Relaxed structures from a DFT study of the etch step (*CH2)2(*O)SiF + HF(g) → (*CH2)(*O)SiF2 + *CH3 (HF breaking the Si-C back bond; CH2 in place of two of the site's O neighbours) on α-cristobalite SiO2(101) with 4.9 single silanols per nm²

They can include metastable forms and reference structures, such as a clean host or a free molecule. Learned potentials proposed many of the starting structures, and made any amorphous part.

A slab (C2F2H20O61Si32), relaxed in r2SCAN+rVV10 with the first 40 atoms held:
117
Lattice="12.8567 0 0 -2.0524 12.6918 0 0 0 22.5" pbc="T T F"
H 7.08 2.814 6
H 3.353 5.987 6
H -0.375 9.16 6
H 8.755 12.333 6
H 1.73 0.184 6.474
H 10.859 3.357 6.474
H 7.132 6.53 6.474
H 3.405 9.703 6.474
O 5.86 1.102 7.332
O 2.133 4.275 7.332
O 11.262 7.448 7.332
O 7.535 10.621 7.332
Si 6.589 2.542 7.355
Si 2.862 5.715 7.355
Si -0.866 8.888 7.355
Si 8.264 12.061 7.355
Si 2.254 0.295 7.843
O 9.267 0.518 7.774
Si 11.383 3.467 7.843
O 5.539 3.691 7.774
Si 7.656 6.64 7.843
O 1.812 6.864 7.774
Si 3.929 9.813 7.843
O 10.941 10.037 7.774
O 0 2.816 7.898
O 9.129 5.989 7.898
O 5.402 9.162 7.898
O 1.675 12.335 7.898
Si 5.232 0.017 8.345
O 2.383 1.84 8.29
Si 1.505 3.19 8.345
O 11.512 5.013 8.29
Si 10.634 6.363 8.345
O 7.785 8.186 8.29
Si 6.907 9.536 8.345
O 4.058 11.358 8.29
O 7.806 2.577 8.414
O 4.078 5.75 8.414
O 0.351 8.923 8.414
O 9.481 12.096 8.414
Si 1.648 8.062 8.847
Si 9.1 1.713 8.862
O 10.406 2.669 8.865
Si 5.378 4.893 8.853
O 6.679 5.85 8.864
O 2.953 9.016 8.866
Si 10.78 11.239 8.85
O -0.775 12.193 8.863
O 5.238 0.625 9.844
O 1.567 3.919 9.781
O 10.663 7.014 9.82
O 6.922 10.152 9.835
O 1.432 7.457 10.328
O 10.578 10.67 10.348
O 8.885 1.141 10.365
O 5.209 4.329 10.362
O 0.324 2.156 11.173
Si 0.933 3.649 11.229
O 9.171 5.381 11.222
Si 4.532 0.444 11.291
Si 9.987 6.778 11.259
O 5.511 8.472 11.296
Si 6.266 9.908 11.282
O 1.682 11.719 11.309
O 3.471 1.674 11.507
O -0.179 4.767 11.577
O 8.998 8.003 11.603
O 5.236 11.101 11.618
O 11.057 0.813 11.828
Si 9.534 1.355 11.847
Si 5.691 4.506 11.898
Si 1.919 7.663 11.855
Si 11.099 10.856 11.87
O 7.17 3.897 12.136
O 3.39 7.026 12.064
O -0.318 10.164 12.073
O 9.597 2.949 12.167
O 2.073 9.23 12.202
Si 12.564 1.13 12.262
Si 8.725 4.293 12.343
O 5.778 6.062 12.325
O -1.55 12.416 12.251
O 2.085 3.765 12.36
O 11.142 6.762 12.391
Si 4.914 7.421 12.373
O 7.43 9.953 12.407
Si 1.215 10.59 12.376
H 6.219 1.608 12.506
C 5.767 0.618 12.637
Si 3.32 2.774 12.69
Si -0.396 5.89 12.731
O 4.661 3.673 12.832
O 0.877 6.884 12.817
Si 8.767 9.114 12.76
O 10.018 10.137 12.839
Si 5.109 12.144 12.867
C 8.697 0.406 13.193
H 5.249 0.646 13.601
H 7.403 12.418 13.592
O -0.201 1.828 13.736
O 8.956 4.931 13.825
O 4.97 8.089 13.873
O 1.45 11.201 13.861
H 8.453 1.108 13.999
H 0.68 1.805 14.137
O 2.894 2.042 14.088
H 9.869 4.919 14.144
O -0.744 5.154 14.142
H 5.837 8.328 14.225
O 8.443 8.404 14.184
F 4.805 11.241 14.154
H 3.208 1.148 14.259
H -0.386 4.27 14.275
H 8.826 7.54 14.364
H 1.941 10.612 14.459
H 3.695 8.854 14.652
F 2.927 9.183 15.106

A slab (C2F2H20O61Si32), relaxed in r2SCAN+rVV10 with the first 40 atoms held:
117
Lattice="12.8567 0 0 -2.0524 12.6918 0 0 0 22.5" pbc="T T F"
H 7.08 2.814 6
H 3.353 5.987 6
H -0.375 9.16 6
H 8.755 12.333 6
H 1.73 0.184 6.474
H 10.859 3.357 6.474
H 7.132 6.53 6.474
H 3.405 9.703 6.474
O 5.86 1.102 7.332
O 2.133 4.275 7.332
O 11.262 7.448 7.332
O 7.535 10.621 7.332
Si 6.589 2.542 7.355
Si 2.862 5.715 7.355
Si -0.866 8.888 7.355
Si 8.264 12.061 7.355
Si 2.254 0.295 7.843
O 9.267 0.518 7.774
Si 11.383 3.467 7.843
O 5.539 3.691 7.774
Si 7.656 6.64 7.843
O 1.812 6.864 7.774
Si 3.929 9.813 7.843
O 10.941 10.037 7.774
O 0 2.816 7.898
O 9.129 5.989 7.898
O 5.402 9.162 7.898
O 1.675 12.335 7.898
Si 5.232 0.017 8.345
O 2.383 1.84 8.29
Si 1.505 3.19 8.345
O 11.512 5.013 8.29
Si 10.634 6.363 8.345
O 7.785 8.186 8.29
Si 6.907 9.536 8.345
O 4.058 11.358 8.29
O 7.806 2.577 8.414
O 4.078 5.75 8.414
O 0.351 8.923 8.414
O 9.481 12.096 8.414
Si 1.647 8.061 8.843
Si 10.78 11.24 8.848
Si 9.103 1.713 8.866
O 10.407 2.67 8.865
Si 5.378 4.893 8.853
O 6.68 5.849 8.862
O 2.949 9.021 8.868
O -0.771 12.191 8.865
O 1.563 3.944 9.764
O 10.68 7.025 9.813
O 6.929 10.159 9.832
O 5.189 0.604 9.855
O 1.425 7.444 10.318
O 10.588 10.669 10.347
O 8.911 1.151 10.379
O 5.217 4.313 10.355
O 0.406 2.152 11.181
Si 0.959 3.667 11.22
O 9.224 5.368 11.21
Si 4.567 0.502 11.35
Si 10.018 6.777 11.256
O 5.503 8.501 11.29
Si 6.282 9.918 11.288
O 1.738 11.765 11.511
O 3.496 1.711 11.594
O -0.186 4.75 11.575
O 9.017 7.99 11.604
O 5.274 11.13 11.632
O 11.114 0.845 11.819
Si 1.957 7.612 11.832
Si 9.581 1.358 11.858
Si 5.727 4.529 11.88
Si -1.748 10.854 11.866
O 3.428 6.985 12.002
O 7.203 3.906 12.104
O -0.3 10.155 12.059
O 9.619 2.948 12.201
O 2.095 9.185 12.198
Si 12.623 1.139 12.269
H 6.396 1.661 12.305
O 2.127 3.853 12.315
Si 8.752 4.299 12.338
O 5.843 6.09 12.257
O -1.519 12.407 12.254
O 11.18 6.774 12.383
Si 4.938 7.425 12.368
O 7.455 9.94 12.405
Si 1.229 10.526 12.394
C 5.89 0.732 12.59
Si 3.339 2.867 12.734
Si -0.377 5.878 12.728
O 4.704 3.733 12.849
O 0.916 6.852 12.813
Si 8.79 9.098 12.765
O 10.038 10.131 12.838
Si 5.154 12.185 12.87
C 8.778 0.38 13.207
H 5.448 0.924 13.574
H 7.48 12.363 13.561
O -0.129 1.833 13.741
O 8.962 4.969 13.811
O 4.943 8.034 13.866
H 8.577 1.066 14.039
O 1.426 10.92 13.994
H 0.771 1.871 14.105
O 2.838 2.259 14.148
H 9.868 4.948 14.148
O -0.731 5.157 14.144
F 4.747 11.312 14.15
H 5.77 8.345 14.246
O 8.52 8.385 14.195
H -0.37 4.275 14.29
H 8.745 7.453 14.286
H 1.816 10.205 14.51
H 3.342 1.585 14.64
H 1.753 12.166 14.794
F 4.043 0.245 15.333

A slab (C2F2H20O61Si32), relaxed in r2SCAN+rVV10 with the first 40 atoms held:
117
Lattice="12.8567 0 0 -2.0524 12.6918 0 0 0 22.5" pbc="T T F"
H 7.08 2.814 6
H 3.353 5.987 6
H -0.375 9.16 6
H 8.755 12.333 6
H 1.73 0.184 6.474
H 10.859 3.357 6.474
H 7.132 6.53 6.474
H 3.405 9.703 6.474
O 5.86 1.102 7.332
O 2.133 4.275 7.332
O 11.262 7.448 7.332
O 7.535 10.621 7.332
Si 6.589 2.542 7.355
Si 2.862 5.715 7.355
Si -0.866 8.888 7.355
Si 8.264 12.061 7.355
Si 2.254 0.295 7.843
O 9.267 0.518 7.774
Si 11.383 3.467 7.843
O 5.539 3.691 7.774
Si 7.656 6.64 7.843
O 1.812 6.864 7.774
Si 3.929 9.813 7.843
O 10.941 10.037 7.774
O 0 2.816 7.898
O 9.129 5.989 7.898
O 5.402 9.162 7.898
O 1.675 12.335 7.898
Si 5.232 0.017 8.345
O 2.383 1.84 8.29
Si 1.505 3.19 8.345
O 11.512 5.013 8.29
Si 10.634 6.363 8.345
O 7.785 8.186 8.29
Si 6.907 9.536 8.345
O 4.058 11.358 8.29
O 7.806 2.577 8.414
O 4.078 5.75 8.414
O 0.351 8.923 8.414
O 9.481 12.096 8.414
Si 1.649 8.065 8.849
Si 10.779 11.24 8.846
Si 9.1 1.713 8.86
O 10.407 2.668 8.865
Si 5.376 4.891 8.851
O 6.679 5.847 8.865
O 2.953 9.019 8.867
O -0.772 12.191 8.864
O 5.257 0.629 9.84
O 1.585 3.923 9.778
O 10.65 7.003 9.826
O 6.911 10.145 9.841
O 5.19 4.295 10.343
O 1.438 7.49 10.344
O 10.572 10.671 10.341
O 8.893 1.125 10.36
O 0.359 2.142 11.15
Si 0.963 3.636 11.227
Si 4.57 0.423 11.289
O 9.196 5.378 11.276
Si 10.013 6.775 11.29
O 5.559 8.425 11.311
Si 6.306 9.858 11.307
O 1.769 11.671 11.298
O 3.476 1.615 11.522
O -0.149 4.745 11.587
O 9.038 8.004 11.656
O 5.254 11.034 11.687
O 11.095 0.79 11.789
Si 9.576 1.344 11.827
Si -1.724 10.855 11.846
Si 5.709 4.455 11.869
Si 1.953 7.645 11.868
O 3.424 7.006 12.033
O -0.283 10.145 11.995
O 9.633 2.933 12.149
O 7.186 3.821 12.052
Si 12.599 1.115 12.234
O -1.494 12.413 12.225
Si 8.72 4.254 12.344
O 5.809 6.003 12.293
O 2.094 9.204 12.296
H 6.29 1.602 12.425
O 2.119 3.733 12.356
O 11.197 6.75 12.388
Si 4.957 7.37 12.391
O 7.484 9.938 12.407
Si 1.232 10.57 12.353
C 5.826 0.626 12.612
Si 3.343 2.733 12.693
Si -0.358 5.866 12.746
O 4.692 3.619 12.819
O 0.924 6.852 12.83
Si 8.832 9.13 12.809
O 10.081 10.156 12.848
Si 5.163 12.156 12.852
C 8.758 0.387 13.183
H 5.33 0.719 13.584
H 7.462 12.388 13.566
O -0.19 1.814 13.71
O 1.384 11.268 13.823
O 8.822 4.812 13.861
O 5.159 7.966 13.882
H 8.529 1.088 13.994
H 0.684 1.802 14.125
O 2.933 1.996 14.094
H 3.158 1.064 14.192
H -0.443 4.197 14.226
O -0.676 5.13 14.16
H 9.693 5.051 14.197
F 4.837 11.326 14.225
O 8.703 8.503 14.29
H 4.404 8.284 14.392
H 7.889 8.039 14.505
H 1.642 10.679 14.542
H 3.857 10.277 14.872
F 3.266 9.615 15.203

A slab (C2F2H20O61Si32), relaxed in r2SCAN+rVV10 with the first 40 atoms held:
117
Lattice="12.8567 0 0 -2.0524 12.6918 0 0 0 22.5" pbc="T T F"
H 7.08 2.814 6
H 3.353 5.987 6
H -0.375 9.16 6
H 8.755 12.333 6
H 1.73 0.184 6.474
H 10.859 3.357 6.474
H 7.132 6.53 6.474
H 3.405 9.703 6.474
O 5.86 1.102 7.332
O 2.133 4.275 7.332
O 11.262 7.448 7.332
O 7.535 10.621 7.332
Si 6.589 2.542 7.355
Si 2.862 5.715 7.355
Si -0.866 8.888 7.355
Si 8.264 12.061 7.355
Si 2.254 0.295 7.843
O 9.267 0.518 7.774
Si 11.383 3.467 7.843
O 5.539 3.691 7.774
Si 7.656 6.64 7.843
O 1.812 6.864 7.774
Si 3.929 9.813 7.843
O 10.941 10.037 7.774
O 0 2.816 7.898
O 9.129 5.989 7.898
O 5.402 9.162 7.898
O 1.675 12.335 7.898
Si 5.232 0.017 8.345
O 2.383 1.84 8.29
Si 1.505 3.19 8.345
O 11.512 5.013 8.29
Si 10.634 6.363 8.345
O 7.785 8.186 8.29
Si 6.907 9.536 8.345
O 4.058 11.358 8.29
O 7.806 2.577 8.414
O 4.078 5.75 8.414
O 0.351 8.923 8.414
O 9.481 12.096 8.414
Si 1.649 8.064 8.849
Si 10.779 11.24 8.846
Si 9.1 1.713 8.859
O 10.407 2.668 8.865
Si 5.377 4.891 8.851
O 6.679 5.847 8.864
O 2.953 9.019 8.867
O -0.773 12.191 8.863
O 5.257 0.628 9.841
O 1.583 3.924 9.778
O 10.65 7.004 9.826
O 6.912 10.144 9.841
O 5.191 4.296 10.344
O 1.437 7.489 10.343
O 10.572 10.67 10.34
O 8.895 1.126 10.36
O 0.358 2.145 11.152
Si 0.962 3.639 11.228
Si 4.569 0.422 11.289
O 9.195 5.381 11.276
Si 10.013 6.777 11.289
O 5.558 8.426 11.312
Si 6.307 9.858 11.307
O 1.766 11.672 11.298
O 3.479 1.617 11.524
O -0.15 4.747 11.589
O 9.037 8.006 11.654
O 5.255 11.036 11.686
O 11.096 0.791 11.792
Si 9.577 1.346 11.826
Si -1.724 10.855 11.844
Si 5.71 4.456 11.87
Si 1.953 7.645 11.867
O 3.424 7.005 12.032
O -0.284 10.143 11.993
O 9.635 2.936 12.146
O 7.187 3.822 12.055
Si 12.6 1.115 12.236
O -1.492 12.413 12.221
Si 8.722 4.255 12.344
O 5.81 6.005 12.292
O 2.094 9.204 12.294
O 2.12 3.738 12.354
O 11.197 6.753 12.388
Si 4.956 7.37 12.391
O 7.484 9.937 12.409
Si 1.231 10.569 12.353
H 6.27 1.601 12.467
C 5.817 0.615 12.623
Si 3.342 2.737 12.692
Si -0.36 5.869 12.747
O 4.693 3.62 12.82
O 0.924 6.853 12.83
Si 8.834 9.131 12.808
O 10.081 10.159 12.848
Si 5.164 12.155 12.854
C 8.756 0.392 13.183
H 5.306 0.674 13.59
H 7.46 12.395 13.569
O -0.186 1.81 13.713
O 1.379 11.263 13.824
O 8.826 4.813 13.861
O 5.154 7.963 13.884
H 8.523 1.094 13.993
H 0.69 1.802 14.123
O 2.927 2.003 14.094
H 3.162 1.075 14.201
H -0.433 4.209 14.239
H 9.699 5.047 14.197
O -0.681 5.137 14.161
F 4.849 11.318 14.226
O 8.711 8.501 14.288
H 4.4 8.29 14.39
H 7.904 8.024 14.503
H 1.638 10.672 14.542
H 3.861 10.279 14.871
F 3.269 9.617 15.199

A slab (C2F2H20O61Si32), relaxed in r2SCAN+rVV10 with the first 40 atoms held:
117
Lattice="12.8567 0 0 -2.0524 12.6918 0 0 0 22.5" pbc="T T F"
H 7.08 2.814 6
H 3.353 5.987 6
H -0.375 9.16 6
H 8.755 12.333 6
H 1.73 0.184 6.474
H 10.859 3.357 6.474
H 7.132 6.53 6.474
H 3.405 9.703 6.474
O 5.86 1.102 7.332
O 2.133 4.275 7.332
O 11.262 7.448 7.332
O 7.535 10.621 7.332
Si 6.589 2.542 7.355
Si 2.862 5.715 7.355
Si -0.866 8.888 7.355
Si 8.264 12.061 7.355
Si 2.254 0.295 7.843
O 9.267 0.518 7.774
Si 11.383 3.467 7.843
O 5.539 3.691 7.774
Si 7.656 6.64 7.843
O 1.812 6.864 7.774
Si 3.929 9.813 7.843
O 10.941 10.037 7.774
O 0 2.816 7.898
O 9.129 5.989 7.898
O 5.402 9.162 7.898
O 1.675 12.335 7.898
Si 5.232 0.017 8.345
O 2.383 1.84 8.29
Si 1.505 3.19 8.345
O 11.512 5.013 8.29
Si 10.634 6.363 8.345
O 7.785 8.186 8.29
Si 6.907 9.536 8.345
O 4.058 11.358 8.29
O 7.806 2.577 8.414
O 4.078 5.75 8.414
O 0.351 8.923 8.414
O 9.481 12.096 8.414
O 10.41 2.657 8.85
Si 10.772 11.242 8.847
Si 9.098 1.711 8.866
Si 5.376 4.89 8.855
O 6.679 5.844 8.86
Si 1.649 8.061 8.856
O 2.954 9.018 8.868
O -0.77 12.181 8.866
O 1.634 3.95 9.76
O 10.719 7.036 9.805
O 6.866 10.15 9.843
O 5.264 0.576 9.863
O 10.473 10.726 10.347
O 8.908 1.176 10.395
O 5.204 4.291 10.353
O 1.456 7.479 10.354
O 0.485 2.132 11.12
Si 1.058 3.633 11.218
O 8.991 5.667 11.213
Si 10.036 6.894 11.247
O 5.73 8.225 11.242
Si 4.589 0.299 11.309
Si 6.288 9.744 11.289
O 1.751 11.567 11.277
O 3.514 1.494 11.576
O -0.093 4.694 11.59
O 9.213 8.224 11.587
O 11.137 0.929 11.746
O 9.835 3.27 11.702
O 5.076 10.722 11.746
Si 9.683 1.646 11.763
Si 11.049 10.909 11.843
Si 5.75 4.375 11.877
Si 1.941 7.634 11.894
O -0.409 10.118 11.898
O 7.269 3.829 12.007
O 3.449 7.092 12.065
H 6.683 0.992 12.225
Si 12.647 1.17 12.212
Si 8.778 4.394 12.185
O -1.492 12.448 12.225
O 2.241 3.716 12.322
Si 1.079 10.541 12.341
O 5.747 5.889 12.412
O 11.186 6.69 12.367
Si 5.01 7.322 12.396
O 1.926 9.174 12.361
O 7.444 9.963 12.392
C 5.895 0.352 12.634
Si 3.401 2.652 12.702
Si -0.359 5.814 12.727
O 4.805 3.445 12.815
O 0.935 6.775 12.833
Si 8.817 9.223 12.789
O 10.003 10.313 12.923
Si 4.58 11.439 13.097
C 9.033 1.283 13.438
H 5.521 0.855 13.532
H 9.105 0.235 13.702
H 8.048 1.667 13.691
O -0.135 1.901 13.676
O 9.025 4.808 13.739
O 5.155 8.06 13.83
O 0.983 11.299 13.792
F 3.51 10.574 13.888
H 9.948 4.84 14.027
H 3.04 0.984 14.141
H 9.754 1.811 14.075
H 0.733 1.86 14.105
O 2.947 1.945 14.106
O -0.742 5.069 14.127
H -0.435 4.158 14.216
H 6.039 8.144 14.206
O 8.493 8.437 14.172
F 5.731 11.476 14.179
H 9.026 7.677 14.419
H 1.625 10.99 14.437

A slab (C2F2H20O61Si32), relaxed in r2SCAN+rVV10 with the first 40 atoms held:
117
Lattice="12.8567 0 0 -2.0524 12.6918 0 0 0 22.5" pbc="T T F"
H 7.08 2.814 6
H 3.353 5.987 6
H -0.375 9.16 6
H 8.755 12.333 6
H 1.73 0.184 6.474
H 10.859 3.357 6.474
H 7.132 6.53 6.474
H 3.405 9.703 6.474
O 5.86 1.102 7.332
O 2.133 4.275 7.332
O 11.262 7.448 7.332
O 7.535 10.621 7.332
Si 6.589 2.542 7.355
Si 2.862 5.715 7.355
Si -0.866 8.888 7.355
Si 8.264 12.061 7.355
Si 2.254 0.295 7.843
O 9.267 0.518 7.774
Si 11.383 3.467 7.843
O 5.539 3.691 7.774
Si 7.656 6.64 7.843
O 1.812 6.864 7.774
Si 3.929 9.813 7.843
O 10.941 10.037 7.774
O 0 2.816 7.898
O 9.129 5.989 7.898
O 5.402 9.162 7.898
O 1.675 12.335 7.898
Si 5.232 0.017 8.345
O 2.383 1.84 8.29
Si 1.505 3.19 8.345
O 11.512 5.013 8.29
Si 10.634 6.363 8.345
O 7.785 8.186 8.29
Si 6.907 9.536 8.345
O 4.058 11.358 8.29
O 7.806 2.577 8.414
O 4.078 5.75 8.414
O 0.351 8.923 8.414
O 9.481 12.096 8.414
O 10.411 2.655 8.847
Si 10.773 11.242 8.846
Si 9.099 1.711 8.867
Si 5.375 4.889 8.854
O 6.678 5.843 8.861
Si 1.647 8.062 8.851
O 2.954 9.016 8.87
O -0.769 12.182 8.864
O 1.641 3.956 9.757
O 10.7 7.029 9.811
O 5.273 0.571 9.867
O 6.879 10.133 9.85
O 5.188 4.292 10.35
O 1.43 7.481 10.345
O 10.492 10.721 10.345
O 8.916 1.172 10.394
O 0.491 2.136 11.104
Si 1.066 3.635 11.214
O 1.734 11.554 11.232
Si 4.579 0.283 11.3
O 8.976 5.688 11.255
Si 10.037 6.902 11.27
O 5.711 8.225 11.263
Si 6.313 9.728 11.301
O 3.511 1.48 11.569
O -0.081 4.693 11.594
O 9.242 8.246 11.619
O 11.146 0.937 11.748
O 9.834 3.282 11.676
O 5.115 10.734 11.749
Si 9.692 1.658 11.757
Si 11.064 10.917 11.84
Si 5.748 4.361 11.869
Si 1.927 7.621 11.877
O -0.401 10.105 11.921
O 7.263 3.808 11.967
O 3.433 7.062 12.019
Si 12.661 1.174 12.201
Si 8.765 4.387 12.187
O -1.464 12.458 12.199
H 6.636 0.978 12.303
O 2.251 3.708 12.317
Si 1.097 10.533 12.316
O 5.74 5.874 12.416
O 11.198 6.671 12.369
Si 4.987 7.292 12.386
O 1.945 9.165 12.356
O 7.453 9.927 12.416
C 5.848 0.308 12.664
Si 3.404 2.639 12.697
Si -0.353 5.802 12.742
O 4.812 3.423 12.809
O 0.935 6.78 12.838
Si 8.853 9.239 12.834
O 10.014 10.358 12.928
Si 4.603 11.427 13.101
C 9.039 1.304 13.432
H 5.439 0.774 13.565
H 9.14 0.262 13.708
H 8.043 1.665 13.675
O -0.112 1.901 13.666
O 1.1 11.344 13.743
O 8.941 4.724 13.761
O 5.201 7.949 13.858
F 3.633 10.429 13.893
H 3.053 0.97 14.135
H 0.762 1.874 14.083
O 2.946 1.93 14.099
H 9.737 1.862 14.067
H 9.816 4.98 14.076
O -0.692 5.059 14.146
H -0.465 4.122 14.195
H 4.577 8.617 14.158
F 5.745 11.52 14.19
O 8.732 8.505 14.265
H 7.877 8.134 14.501
H 1.444 10.867 14.501

A slab (C2F2H20O61Si32), relaxed in r2SCAN+rVV10 with the first 40 atoms held:
117
Lattice="12.8567 0 0 -2.0524 12.6918 0 0 0 22.5" pbc="T T F"
H 7.08 2.814 6
H 3.353 5.987 6
H -0.375 9.16 6
H 8.755 12.333 6
H 1.73 0.184 6.474
H 10.859 3.357 6.474
H 7.132 6.53 6.474
H 3.405 9.703 6.474
O 5.86 1.102 7.332
O 2.133 4.275 7.332
O 11.262 7.448 7.332
O 7.535 10.621 7.332
Si 6.589 2.542 7.355
Si 2.862 5.715 7.355
Si -0.866 8.888 7.355
Si 8.264 12.061 7.355
Si 2.254 0.294 7.843
O 9.266 0.518 7.774
Si 11.383 3.467 7.843
O 5.539 3.691 7.774
Si 7.656 6.64 7.843
O 1.812 6.864 7.774
Si 3.929 9.813 7.843
O 10.942 10.037 7.774
O 0 2.816 7.898
O 9.129 5.989 7.898
O 5.402 9.162 7.898
O 1.675 12.335 7.898
Si 5.232 0.017 8.345
O 2.383 1.84 8.29
Si 1.505 3.19 8.345
O 11.512 5.013 8.29
Si 10.634 6.363 8.345
O 7.785 8.186 8.29
Si 6.907 9.536 8.345
O 4.058 11.358 8.29
O 7.806 2.577 8.414
O 4.078 5.75 8.414
O 0.351 8.923 8.414
O 9.48 12.096 8.414
O 10.408 2.656 8.85
Si 10.77 11.238 8.842
Si 9.097 1.709 8.862
Si 5.38 4.892 8.853
O 6.679 5.849 8.86
Si 1.65 8.06 8.852
O 2.951 9.022 8.867
O -0.775 12.185 8.868
O 1.603 3.924 9.777
O 10.731 7.057 9.797
O 6.885 10.188 9.828
O 5.226 0.577 9.868
O 1.485 7.438 10.336
O 10.474 10.673 10.323
O 8.908 1.152 10.382
O 5.242 4.295 10.352
O 9.111 5.605 11.208
Si 10.074 6.892 11.248
O 5.734 8.312 11.235
O 0.528 2.182 11.306
Si 1.098 3.682 11.277
Si 6.319 9.817 11.287
Si 4.598 0.388 11.354
O 1.749 11.669 11.438
O 11.197 0.835 11.61
O 3.562 1.617 11.626
O 9.176 8.172 11.599
Si 9.752 1.57 11.722
O 9.906 3.193 11.704
O -0.045 4.753 11.655
O -0.341 10.052 11.798
Si -1.744 10.835 11.793
O 5.137 10.823 11.753
Si 5.845 4.426 11.853
Si 2.023 7.643 11.851
O 7.345 3.825 11.976
O 3.517 7.058 12.026
H 6.727 1.112 12.201
Si 12.668 1.076 12.209
Si 8.869 4.339 12.178
O 2.059 9.203 12.227
O -1.436 12.379 12.155
O 2.313 3.822 12.334
O 5.89 5.961 12.328
O 11.238 6.759 12.366
Si 5.068 7.348 12.365
O 7.497 10.009 12.377
Si 1.109 10.498 12.361
C 5.952 0.47 12.627
Si 3.493 2.786 12.752
O 4.9 3.567 12.841
Si -0.299 5.914 12.753
O 1.007 6.856 12.843
Si 8.84 9.218 12.778
O 10.082 10.249 12.899
Si 4.599 11.544 13.085
C 9.175 1.162 13.415
H 5.575 0.966 13.528
H 9.289 0.111 13.658
H 8.185 1.503 13.707
O -0.157 1.661 13.742
O 9.109 4.733 13.736
O 5.179 8.053 13.819
F 3.466 10.707 13.821
O 0.827 10.987 13.884
H 9.888 1.719 14.034
H 10.029 4.8 14.027
O 3.228 2.169 14.229
O -0.697 5.258 14.194
H 6.058 8.148 14.204
O 8.487 8.483 14.184
F 5.703 11.523 14.218
H 2.407 1.681 14.343
H 12.418 1.057 14.434
H 9.063 7.785 14.502
H 1.592 11.02 14.461
H -0.112 4.585 14.551
